Relaxed structures from a DFT study of these cases:
- interstitial Ga in CoSi2 (Fm-3m)
- Ga on Co's site in CoSi2 (Fm-3m)
- Ga on Si's site in CoSi2 (Fm-3m)

They can include metastable forms and reference structures, such as a clean host or a free molecule. Learned potentials proposed many of the starting structures, and made any amorphous part.

A periodic cell (Co64GaSi128), relaxed in r2SCAN:
193
Lattice="0 10.632 10.632 10.632 0 10.632 10.632 10.632 0" pbc="T T T"
Co 7.974 7.974 0.004
Co 2.658 2.658 0.083
Si 1.216 1.216 1.216
Si 4.1 4.1 1.216
Si 6.655 6.655 1.332
Si 9.293 9.293 1.332
Co 2.658 0.083 2.658
Co 0.083 2.658 2.658
Ga 2.658 2.658 2.658
Co 5.233 2.658 2.658
Co 2.658 5.233 2.658
Co 7.967 5.307 2.658
Co 5.307 7.967 2.658
Co 10.641 7.981 2.658
Co 7.981 10.641 2.658
Si 6.651 3.989 3.989
Si 9.304 6.643 3.982
Si 3.989 6.651 3.989
Si 6.655 6.655 3.984
Si 6.643 9.304 3.982
Si 9.293 9.293 3.984
Si 11.959 9.297 3.989
Si 9.297 11.959 3.989
Si 4.1 1.216 4.1
Si 1.216 4.1 4.1
Si 4.1 4.1 4.1
Si 11.848 11.848 4.1
Co 2.658 2.658 5.233
Co 7.967 2.658 5.307
Co 10.631 5.317 5.317
Co 2.658 7.967 5.307
Co 7.974 7.974 5.312
Co 13.29 7.981 5.307
Co 5.317 10.631 5.317
Co 7.981 13.29 5.307
Co 5.36 5.36 5.36
Co 10.588 10.588 5.36
Si 9.304 3.982 6.643
Si 9.306 6.642 6.642
Si 11.966 6.643 6.643
Si 3.982 9.304 6.643
Si 6.642 9.306 6.642
Si 6.643 11.966 6.643
Si 6.655 1.332 6.655
Si 3.989 3.989 6.651
Si 6.655 3.984 6.655
Si 1.332 6.655 6.655
Si 3.984 6.655 6.655
Si 6.668 6.668 6.668
Si 9.28 9.28 6.668
Si 11.964 9.293 6.655
Si 14.616 9.293 6.655
Si 9.293 11.964 6.655
Si 11.959 11.959 6.651
Si 14.621 11.959 6.651
Si 9.293 14.616 6.655
Si 11.959 14.621 6.651
Co 7.974 0.004 7.974
Co 5.307 2.658 7.967
Co 10.641 2.658 7.981
Co 2.658 5.307 7.967
Co 7.974 5.312 7.974
Co 13.29 5.307 7.981
Co 0.004 7.974 7.974
Co 5.312 7.974 7.974
Co 10.636 7.974 7.974
Co 15.944 7.974 7.974
Co 2.658 10.641 7.981
Co 7.974 10.636 7.974
Co 13.29 10.641 7.967
Co 5.307 13.29 7.981
Co 10.641 13.29 7.967
Co 7.974 15.944 7.974
Si 9.293 1.332 9.293
Si 6.643 3.982 9.304
Si 9.293 3.984 9.293
Si 11.959 3.989 9.297
Si 3.982 6.643 9.304
Si 6.642 6.642 9.306
Si 9.28 6.668 9.28
Si 11.964 6.655 9.293
Si 14.616 6.655 9.293
Si 1.332 9.293 9.293
Si 3.984 9.293 9.293
Si 6.668 9.28 9.28
Si 9.306 9.306 9.306
Si 11.966 9.304 9.304
Si 14.613 9.304 9.304
Si 17.274 9.306 9.306
Si 3.989 11.959 9.297
Si 6.655 11.964 9.293
Si 9.304 11.966 9.304
Si 11.961 11.961 9.311
Si 14.619 11.961 9.311
Si 17.275 11.966 9.304
Si 6.655 14.616 9.293
Si 9.304 14.613 9.304
Si 11.961 14.619 9.311
Si 14.619 14.619 9.311
Si 9.306 17.274 9.306
Si 11.966 17.275 9.304
Co 7.981 2.658 10.641
Co 5.317 5.317 10.631
Co 10.588 5.36 10.588
Co 2.658 7.981 10.641
Co 7.974 7.974 10.636
Co 13.29 7.967 10.641
Co 5.36 10.588 10.588
Co 10.631 10.631 10.631
Co 15.949 10.631 10.631
Co 7.967 13.29 10.641
Co 13.29 13.29 10.636
Co 10.631 15.949 10.631
Si 11.848 4.1 11.848
Si 4.1 11.848 11.848
Si 9.297 3.989 11.959
Si 6.643 6.643 11.966
Si 9.293 6.655 11.964
Si 11.959 6.651 11.959
Si 14.621 6.651 11.959
Si 3.989 9.297 11.959
Si 6.655 9.293 11.964
Si 9.304 9.304 11.966
Si 11.961 9.311 11.961
Si 14.619 9.311 11.961
Si 17.275 9.304 11.966
Si 6.651 11.959 11.959
Si 9.311 11.961 11.961
Si 11.959 11.959 11.959
Si 14.621 11.959 11.959
Si 17.269 11.961 11.961
Si 19.929 11.959 11.959
Si 6.651 14.621 11.959
Si 9.311 14.619 11.961
Si 11.959 14.621 11.959
Si 14.621 14.621 11.959
Si 17.269 14.619 11.961
Si 9.304 17.275 11.966
Si 11.961 17.269 11.961
Si 14.619 17.269 11.961
Si 11.959 19.929 11.959
Co 7.981 5.307 13.29
Co 5.307 7.981 13.29
Co 10.641 7.967 13.29
Co 7.967 10.641 13.29
Co 13.29 10.636 13.29
Co 10.636 13.29 13.29
Co 15.944 13.29 13.29
Co 13.29 15.944 13.29
Si 9.293 6.655 14.616
Si 11.959 6.651 14.621
Si 6.655 9.293 14.616
Si 9.304 9.304 14.613
Si 11.961 9.311 14.619
Si 14.619 9.311 14.619
Si 6.651 11.959 14.621
Si 9.311 11.961 14.619
Si 11.959 11.959 14.621
Si 14.621 11.959 14.621
Si 17.269 11.961 14.619
Si 9.311 14.619 14.619
Si 11.959 14.621 14.621
Si 14.621 14.621 14.621
Si 17.269 14.619 14.619
Si 19.929 14.621 14.621
Si 11.961 17.269 14.619
Si 14.619 17.269 14.619
Si 17.275 17.275 14.613
Si 14.621 19.929 14.621
Co 7.974 7.974 15.944
Co 10.631 10.631 15.949
Co 13.29 13.29 15.944
Co 15.949 15.949 15.949
Co 21.22 15.992 15.992
Co 15.992 21.22 15.992
Si 9.306 9.306 17.274
Si 11.966 9.304 17.275
Si 9.304 11.966 17.275
Si 11.961 11.961 17.269
Si 14.619 11.961 17.269
Si 11.961 14.619 17.269
Si 14.619 14.619 17.269
Si 17.275 14.613 17.275
Si 14.613 17.275 17.275
Si 17.274 17.274 17.274
Si 19.912 17.3 17.3
Si 17.3 19.912 17.3
Si 11.959 11.959 19.929
Si 14.621 14.621 19.929
Si 17.3 17.3 19.912
Si 19.912 19.912 19.912
Co 15.992 15.992 21.22
Co 21.22 21.22 21.22

A periodic cell (Co63GaSi128), relaxed in r2SCAN:
192
Lattice="0 10.632 10.632 10.632 0 10.632 10.632 10.632 0" pbc="T T T"
Ga 0 0 0
Co 2.66 2.66 0
Co 5.316 5.316 0
Co 7.972 7.972 0
Si 3.993 3.993 1.331
Si 6.639 6.639 1.331
Si 1.431 1.431 1.431
Si 9.201 9.201 1.431
Co 2.66 0 2.66
Co 0 2.66 2.66
Co 5.319 2.66 2.66
Co 2.66 5.319 2.66
Co 7.972 5.313 2.66
Co 5.313 7.972 2.66
Co 10.632 7.972 2.66
Co 7.972 10.632 2.66
Si 3.993 1.331 3.993
Si 1.331 3.993 3.993
Si 3.988 3.988 3.988
Si 6.644 3.988 3.988
Si 3.988 6.644 3.988
Si 6.644 6.644 3.988
Si 9.301 6.639 3.993
Si 6.639 9.301 3.993
Si 9.301 9.301 4.015
Si 11.963 9.301 4.015
Si 9.301 11.963 4.015
Si 11.963 11.963 4.015
Co 5.316 0 5.316
Co 2.66 2.66 5.319
Co 7.972 2.66 5.313
Co 0 5.316 5.316
Co 5.316 5.316 5.316
Co 10.632 5.316 5.316
Co 2.66 7.972 5.313
Co 7.972 7.972 5.319
Co 13.292 7.972 5.319
Co 5.316 10.632 5.316
Co 10.632 10.632 5.321
Co 7.972 13.292 5.319
Si 6.639 1.331 6.639
Si 3.988 3.988 6.644
Si 6.644 3.988 6.644
Si 9.301 3.993 6.639
Si 1.331 6.639 6.639
Si 3.988 6.644 6.644
Si 6.644 6.644 6.644
Si 9.304 6.646 6.646
Si 11.96 6.646 6.646
Si 3.993 9.301 6.639
Si 6.646 9.304 6.646
Si 14.618 9.304 6.646
Si 6.646 11.96 6.646
Si 14.618 11.96 6.646
Si 9.304 14.618 6.646
Si 11.96 14.618 6.646
Si 9.301 9.301 6.651
Si 11.963 9.301 6.651
Si 9.301 11.963 6.651
Si 11.963 11.963 6.651
Co 7.972 0 7.972
Co 5.313 2.66 7.972
Co 10.632 2.66 7.972
Co 2.66 5.313 7.972
Co 7.972 5.319 7.972
Co 13.292 5.319 7.972
Co 0 7.972 7.972
Co 5.319 7.972 7.972
Co 10.632 7.975 7.975
Co 15.945 7.972 7.972
Co 2.66 10.632 7.972
Co 7.975 10.632 7.975
Co 13.289 10.632 7.975
Co 5.319 13.292 7.972
Co 10.632 13.289 7.975
Co 7.972 15.945 7.972
Si 9.201 1.431 9.201
Si 1.431 9.201 9.201
Si 6.639 3.993 9.301
Si 9.301 4.015 9.301
Si 11.963 4.015 9.301
Si 3.993 6.639 9.301
Si 6.646 6.646 9.304
Si 14.618 6.646 9.304
Si 9.301 6.651 9.301
Si 11.963 6.651 9.301
Si 4.015 9.301 9.301
Si 6.651 9.301 9.301
Si 9.304 9.304 9.304
Si 11.96 9.304 9.304
Si 14.613 9.301 9.301
Si 17.249 9.301 9.301
Si 4.015 11.963 9.301
Si 6.651 11.963 9.301
Si 9.304 11.96 9.304
Si 11.96 11.96 9.304
Si 14.613 11.963 9.301
Si 17.249 11.963 9.301
Si 6.646 14.618 9.304
Si 9.301 14.613 9.301
Si 11.963 14.613 9.301
Si 14.618 14.618 9.304
Si 9.301 17.249 9.301
Si 11.963 17.249 9.301
Co 7.972 2.66 10.632
Co 5.316 5.316 10.632
Co 10.632 5.321 10.632
Co 2.66 7.972 10.632
Co 7.975 7.975 10.632
Co 13.289 7.975 10.632
Co 5.321 10.632 10.632
Co 10.632 10.632 10.632
Co 15.943 10.632 10.632
Co 7.975 13.289 10.632
Co 13.289 13.289 10.632
Co 10.632 15.943 10.632
Si 9.301 4.015 11.963
Si 11.963 4.015 11.963
Si 6.646 6.646 11.96
Si 14.618 6.646 11.96
Si 9.301 6.651 11.963
Si 11.963 6.651 11.963
Si 4.015 9.301 11.963
Si 6.651 9.301 11.963
Si 9.304 9.304 11.96
Si 11.96 9.304 11.96
Si 14.613 9.301 11.963
Si 17.249 9.301 11.963
Si 4.015 11.963 11.963
Si 6.651 11.963 11.963
Si 9.304 11.96 11.96
Si 11.96 11.96 11.96
Si 14.613 11.963 11.963
Si 17.249 11.963 11.963
Si 6.646 14.618 11.96
Si 9.301 14.613 11.963
Si 11.963 14.613 11.963
Si 14.618 14.618 11.96
Si 17.271 14.625 11.963
Si 9.301 17.249 11.963
Si 11.963 17.249 11.963
Si 14.625 17.271 11.963
Si 19.833 12.063 12.063
Si 12.063 19.833 12.063
Co 7.972 5.319 13.292
Co 5.319 7.972 13.292
Co 10.632 7.975 13.289
Co 7.975 10.632 13.289
Co 13.289 10.632 13.289
Co 10.632 13.289 13.289
Co 15.945 13.292 13.292
Co 13.292 15.945 13.292
Si 9.304 6.646 14.618
Si 11.96 6.646 14.618
Si 6.646 9.304 14.618
Si 9.301 9.301 14.613
Si 11.963 9.301 14.613
Si 14.618 9.304 14.618
Si 6.646 11.96 14.618
Si 9.301 11.963 14.613
Si 11.963 11.963 14.613
Si 14.618 11.96 14.618
Si 17.271 11.963 14.625
Si 9.304 14.618 14.618
Si 11.96 14.618 14.618
Si 14.62 14.62 14.62
Si 17.276 14.619 14.619
Si 19.933 14.625 14.625
Si 11.963 17.271 14.625
Si 14.619 17.276 14.619
Si 17.276 17.276 14.62
Si 14.625 19.933 14.625
Co 7.972 7.972 15.945
Co 10.632 10.632 15.943
Co 13.292 13.292 15.945
Co 15.948 15.948 15.948
Si 9.301 9.301 17.249
Si 11.963 9.301 17.249
Si 9.301 11.963 17.249
Si 11.963 11.963 17.249
Si 14.625 11.963 17.271
Si 11.963 14.625 17.271
Si 14.619 14.619 17.276
Si 17.276 14.62 17.276
Si 14.62 17.276 17.276
Si 17.276 17.276 17.276
Si 19.933 17.271 17.271
Si 17.271 19.933 17.271
Si 12.063 12.063 19.833
Si 19.833 19.833 19.833
Si 14.625 14.625 19.933
Si 17.271 17.271 19.933

A periodic cell (Co64GaSi127), relaxed in r2SCAN:
192
Lattice="0 10.632 10.632 10.632 0 10.632 10.632 10.632 0" pbc="T T T"
Co 5.32 5.32 -0.001
Co 7.97 7.97 -0.001
Ga 1.329 1.329 1.329
Si 3.993 3.993 1.331
Si 6.645 6.645 1.332
Si 9.297 9.297 1.331
Co 5.319 2.662 2.662
Co 2.662 5.319 2.662
Co 7.974 5.316 2.658
Co 5.316 7.974 2.658
Co 10.628 7.971 2.662
Co 7.971 10.628 2.662
Si 3.993 1.331 3.993
Si 1.331 3.993 3.993
Si 3.99 3.99 3.99
Si 6.647 3.989 3.989
Si 3.989 6.647 3.989
Si 6.645 6.645 3.987
Si 9.301 6.643 3.989
Si 6.643 9.301 3.989
Si 9.3 9.3 3.99
Si 11.959 9.297 3.993
Si 9.297 11.959 3.993
Si 11.961 11.961 4.001
Co 5.32 -0.001 5.32
Co 2.662 2.662 5.319
Co 7.974 2.658 5.316
Co -0.001 5.32 5.32
Co 5.317 5.317 5.317
Co 10.632 5.316 5.316
Co 2.658 7.974 5.316
Co 7.973 7.973 5.317
Co 13.291 7.97 5.32
Co 5.316 10.632 5.316
Co 10.628 10.628 5.319
Co 7.97 13.291 5.32
Si 6.645 1.332 6.645
Si 3.989 3.989 6.647
Si 6.645 3.987 6.645
Si 9.301 3.989 6.643
Si 1.332 6.645 6.645
Si 3.987 6.645 6.645
Si 6.645 6.645 6.645
Si 9.303 6.645 6.645
Si 11.958 6.645 6.645
Si 3.989 9.301 6.643
Si 6.645 9.303 6.645
Si 9.301 9.301 6.647
Si 11.961 9.302 6.646
Si 14.619 9.303 6.647
Si 6.645 11.958 6.645
Si 9.302 11.961 6.646
Si 11.961 11.961 6.644
Si 14.62 11.961 6.646
Si 9.303 14.619 6.647
Si 11.961 14.62 6.646
Co 7.97 -0.001 7.97
Co 5.316 2.658 7.974
Co 10.628 2.662 7.971
Co 2.658 5.316 7.974
Co 7.973 5.317 7.973
Co 13.291 5.32 7.97
Co -0.001 7.97 7.97
Co 5.317 7.973 7.973
Co 10.632 7.974 7.974
Co 15.948 7.974 7.974
Co 2.662 10.628 7.971
Co 7.974 10.632 7.974
Co 13.29 10.632 7.974
Co 5.32 13.291 7.97
Co 10.632 13.29 7.974
Co 7.974 15.948 7.974
Si 9.297 1.331 9.297
Si 6.643 3.989 9.301
Si 9.3 3.99 9.3
Si 11.959 3.993 9.297
Si 3.989 6.643 9.301
Si 6.645 6.645 9.303
Si 9.301 6.647 9.301
Si 11.961 6.646 9.302
Si 14.619 6.647 9.303
Si 1.331 9.297 9.297
Si 3.99 9.3 9.3
Si 6.647 9.301 9.301
Si 9.303 9.303 9.303
Si 11.961 9.303 9.303
Si 14.618 9.304 9.304
Si 17.275 9.303 9.303
Si 3.993 11.959 9.297
Si 6.646 11.961 9.302
Si 9.303 11.961 9.303
Si 11.961 11.961 9.303
Si 14.619 11.961 9.303
Si 17.276 11.961 9.302
Si 6.647 14.619 9.303
Si 9.304 14.618 9.304
Si 11.961 14.619 9.303
Si 14.619 14.619 9.303
Si 9.303 17.275 9.303
Si 11.961 17.276 9.302
Co 7.971 2.662 10.628
Co 5.316 5.316 10.632
Co 10.628 5.319 10.628
Co 2.662 7.971 10.628
Co 7.974 7.974 10.632
Co 13.29 7.974 10.632
Co 5.319 10.628 10.628
Co 10.632 10.632 10.632
Co 15.948 10.632 10.632
Co 7.974 13.29 10.632
Co 13.29 13.29 10.632
Co 10.632 15.948 10.632
Si 9.297 3.993 11.959
Si 11.961 4.001 11.961
Si 6.645 6.645 11.958
Si 9.302 6.646 11.961
Si 11.961 6.644 11.961
Si 14.62 6.646 11.961
Si 3.993 9.297 11.959
Si 6.646 9.302 11.961
Si 9.303 9.303 11.961
Si 11.961 9.303 11.961
Si 14.619 9.303 11.961
Si 17.276 9.302 11.961
Si 4.001 11.961 11.961
Si 6.644 11.961 11.961
Si 9.303 11.961 11.961
Si 11.961 11.961 11.961
Si 14.618 11.961 11.961
Si 17.277 11.961 11.961
Si 19.921 11.961 11.961
Si 6.646 14.62 11.961
Si 9.303 14.619 11.961
Si 11.961 14.618 11.961
Si 14.619 14.619 11.961
Si 17.276 14.62 11.961
Si 9.302 17.276 11.961
Si 11.961 17.277 11.961
Si 14.62 17.276 11.961
Si 11.961 19.921 11.961
Co 7.97 5.32 13.291
Co 5.32 7.97 13.291
Co 10.632 7.974 13.29
Co 7.974 10.632 13.29
Co 13.29 10.632 13.29
Co 10.632 13.29 13.29
Co 15.948 13.29 13.29
Co 21.226 13.328 13.328
Co 13.29 15.948 13.29
Co 13.328 21.226 13.328
Si 9.303 6.647 14.619
Si 11.961 6.646 14.62
Si 6.647 9.303 14.619
Si 9.304 9.304 14.618
Si 11.961 9.303 14.619
Si 14.619 9.303 14.619
Si 6.646 11.961 14.62
Si 9.303 11.961 14.619
Si 11.961 11.961 14.618
Si 14.619 11.961 14.619
Si 17.276 11.961 14.62
Si 9.303 14.619 14.619
Si 11.961 14.619 14.619
Si 14.618 14.618 14.618
Si 17.275 14.619 14.619
Si 19.92 14.634 14.634
Si 11.961 17.276 14.62
Si 14.619 17.275 14.619
Si 17.277 17.277 14.621
Si 14.634 19.92 14.634
Co 7.974 7.974 15.948
Co 10.632 10.632 15.948
Co 13.29 13.29 15.948
Co 15.948 15.948 15.948
Si 9.303 9.303 17.275
Si 11.961 9.302 17.276
Si 9.302 11.961 17.276
Si 11.961 11.961 17.277
Si 14.62 11.961 17.276
Si 11.961 14.62 17.276
Si 14.619 14.619 17.275
Si 17.277 14.621 17.277
Si 14.621 17.277 17.277
Si 17.277 17.277 17.277
Si 19.932 17.277 17.277
Si 17.277 19.932 17.277
Si 11.961 11.961 19.921
Si 14.634 14.634 19.92
Si 17.277 17.277 19.932
Si 19.92 19.92 19.92
Co 13.328 13.328 21.226
Co 21.226 21.226 21.226
